Relaxed surfaces of KGaCdAs2 (Pnma)

Miller indices refer to the conventional cell with roughly a = 10.5 Å, b = 4.2 Å, c = 10.9 Å. A slab's termination, or an adsorbate's site, needn't be the most stable one. Unless it was free, the lattice is the bulk crystal's, which may come from another functional.

A (010) slab (24 As, 12 Cd, 12 Ga and 12 K atoms), relaxed in r2SCAN+rVV10:
60
Lattice="10.6445 0 0 0 10.9538 0 0 0 26.2792" pbc="T T F"
As 0.393 1.75 7.502
As 5.715 3.727 7.502
As 1.232 5.9 7.836
K 7.997 7.379 7.774
K 2.675 9.052 7.774
As 6.555 10.53 7.836
Cd 9.099 0.064 7.886
Cd 3.777 5.413 7.886
Ga 5.23 1.543 8.285
Ga 10.552 3.934 8.285
As 5.058 7.249 9.622
As 10.381 9.182 9.622
Cd 1.073 0.662 9.842
Cd 6.396 4.815 9.842
As 3.83 0.464 10.024
As 9.152 5.013 10.024
Ga 0.355 6.803 9.967
Ga 5.677 9.628 9.967
K 8.038 2.008 10.27
K 2.716 3.469 10.27
Cd 4.173 6.191 11.908
Cd 9.495 10.239 11.908
K 7.818 7.29 12.026
K 2.496 9.14 12.026
Ga 4.959 1.329 12.12
As 0.216 1.774 12.129
As 5.538 3.703 12.129
Ga 10.281 4.148 12.12
As 1.447 5.958 12.076
As 6.769 10.472 12.076
As 3.876 0.481 14.204
As 9.198 4.995 14.204
Ga 0.363 6.806 14.159
As 5.106 7.251 14.151
As 10.429 9.18 14.151
Ga 5.686 9.625 14.159
K 8.149 1.814 14.253
K 2.827 3.663 14.253
Cd 1.15 0.715 14.371
Cd 6.472 4.762 14.371
K 7.929 7.485 16.009
K 2.607 8.946 16.009
Ga 4.968 1.326 16.313
Ga 10.29 4.151 16.313
As 1.492 5.941 16.255
As 6.815 10.49 16.255
Cd 4.249 6.138 16.437
Cd 9.571 10.292 16.437
As 0.264 1.772 16.657
As 5.586 3.705 16.657
Ga 0.092 7.02 17.994
Ga 5.415 9.411 17.994
As 4.09 0.424 18.443
As 9.412 5.053 18.443
Cd 6.868 5.541 18.393
Cd 1.545 10.89 18.393
K 7.969 1.902 18.506
K 2.647 3.575 18.506
As 4.929 7.227 18.777
As 10.252 9.204 18.777

A (001) slab (8 As, 4 Cd, 4 Ga and 4 K atoms), relaxed in r2SCAN+rVV10:
20
Lattice="4.2877 0 0 0 10.6445 0 0 0 25.581" pbc="T T F"
As 1.072 3.794 7.713
Cd 1.072 1.215 8.347
Ga 3.216 4.325 8.852
K 1.072 7.902 8.986
As 3.216 10.507 8.958
As 3.216 5.492 10.959
K 1.072 2.705 11.19
Ga 3.216 10.299 11.367
Cd 1.072 6.506 12.1
As 1.072 9.239 12.286
As 3.216 1.406 13.295
Cd 3.216 4.139 13.481
Ga 1.072 0.345 14.214
K 3.216 7.939 14.391
As 1.072 5.152 14.622
As 1.072 0.138 16.623
K 3.216 2.742 16.595
Ga 1.072 6.319 16.729
Cd 3.216 9.429 17.234
As 3.216 6.851 17.868

A (011) slab (24 As, 12 Cd, 12 Ga and 12 K atoms), relaxed in r2SCAN+rVV10:
60
Lattice="10.6445 0 0 0 11.7631 0 0 0 26.9048" pbc="T T F"
K 2.357 4.611 7.83
K 2.965 10.493 7.83
As 9.33 5.819 8.349
As 6.637 11.701 8.349
Cd 9.198 0.295 8.499
Cd 6.769 6.176 8.499
As 0.389 2.13 8.911
As 4.934 8.011 8.911
Ga 5.378 1.626 9.455
As 5.353 4.027 9.516
Ga 10.589 7.508 9.455
As 10.613 9.909 9.516
Ga 10.202 4.183 10.006
Ga 5.764 10.064 10.006
As 3.925 0.057 10.71
Cd 1.229 0.402 10.706
As 1.397 5.939 10.71
Cd 4.094 6.284 10.706
K 8.143 1.367 11.443
K 7.824 7.248 11.443
K 2.818 3.104 11.759
K 2.505 8.985 11.759
Cd 6.402 4.176 12.018
Cd 9.565 10.058 12.018
As 9.166 4.274 12.314
As 6.801 10.156 12.314
Ga 4.974 0.054 12.968
Ga 0.348 5.936 12.968
As 0.26 0.462 13.174
As 5.062 6.344 13.174
As 5.582 2.293 13.73
As 10.385 8.175 13.73
Ga 10.297 2.702 13.936
Ga 5.67 8.583 13.936
As 1.478 4.363 14.59
As 3.844 10.245 14.59
Cd 4.242 4.461 14.887
Cd 1.08 10.342 14.887
K 7.827 5.534 15.146
K 8.14 11.415 15.146
K 2.82 1.389 15.462
K 2.502 7.271 15.462
Cd 6.551 2.353 16.199
As 9.247 2.698 16.195
Cd 9.416 8.235 16.199
As 6.72 8.58 16.195
Ga 0.442 4.454 16.899
Ga 4.88 10.336 16.899
As 5.291 4.61 17.389
As 0.031 10.491 17.389
Ga 0.055 1.13 17.45
Ga 5.267 7.011 17.45
As 5.711 0.626 17.994
As 10.256 6.508 17.994
Cd 3.876 2.461 18.406
Cd 1.446 8.343 18.406
As 1.315 2.818 18.556
As 4.008 8.699 18.556
K 8.288 4.026 19.074
K 7.679 9.908 19.074

A (100) slab (8 As, 4 Cd, 4 Ga and 4 K atoms), relaxed in r2SCAN+rVV10:
20
Lattice="4.2877 0 0 0 10.9538 0 0 0 26.0645" pbc="T T F"
K 1.072 7.451 8.114
As 1.072 10.53 8.765
Cd 3.216 4.746 9.471
Ga 3.216 9.704 9.893
As 1.072 3.649 10.23
As 3.216 7.269 10.547
Ga 1.072 1.229 10.594
Cd 1.072 6.075 11.637
As 3.216 0.493 11.766
K 1.072 9.093 12.932
K 3.216 3.616 13.132
As 1.072 5.97 14.299
Cd 3.216 0.598 14.427
As 1.072 1.792 15.518
Ga 3.216 6.706 15.471
As 3.216 9.126 15.835
Ga 1.072 4.227 16.171
Cd 1.072 10.223 16.594
As 3.216 5.053 17.3
K 3.216 1.974 17.951

A (100) slab (16 As, 8 Cd, 8 Ga and 8 K atoms), relaxed in r2SCAN+rVV10:
40
Lattice="8.5754 0 0 0 10.9538 0 0 0 26.3444" pbc="T T F"
K 7.449 1.852 8.082
K 1.012 7.428 8.214
As 1.063 10.509 8.912
As 5.353 10.485 8.947
Cd 3.269 4.78 9.549
Cd 7.426 4.986 9.744
Ga 3.225 9.662 10.01
Ga 7.479 9.668 10.054
As 1.04 3.668 10.16
As 5.367 3.613 10.378
As 3.228 7.262 10.613
Ga 1.093 1.244 10.746
Ga 5.332 1.188 10.795
As 7.514 7.35 10.88
Cd 1.139 6.088 11.741
Cd 5.308 6.133 11.768
As 3.184 0.437 11.922
As 7.528 0.486 11.907
K 1.063 9.058 13.146
K 5.365 9.113 13.122
K 3.225 3.581 13.199
K 7.498 3.637 13.222
As 1.103 5.913 14.423
As 5.335 5.963 14.437
Cd 3.149 0.611 14.604
Cd 7.555 0.656 14.577
As 5.349 1.873 15.465
Ga 7.532 6.665 15.55
Ga 3.195 6.721 15.598
As 1.06 1.785 15.732
As 7.497 9.09 15.967
As 3.247 9.145 16.185
Ga 1.062 4.185 16.335
Ga 5.384 4.191 16.29
Cd 5.437 10.462 16.601
Cd 1.019 10.257 16.795
As 3.224 5.032 17.432
As 7.51 5.009 17.397
K 3.276 1.951 18.13
K 5.414 7.329 18.263
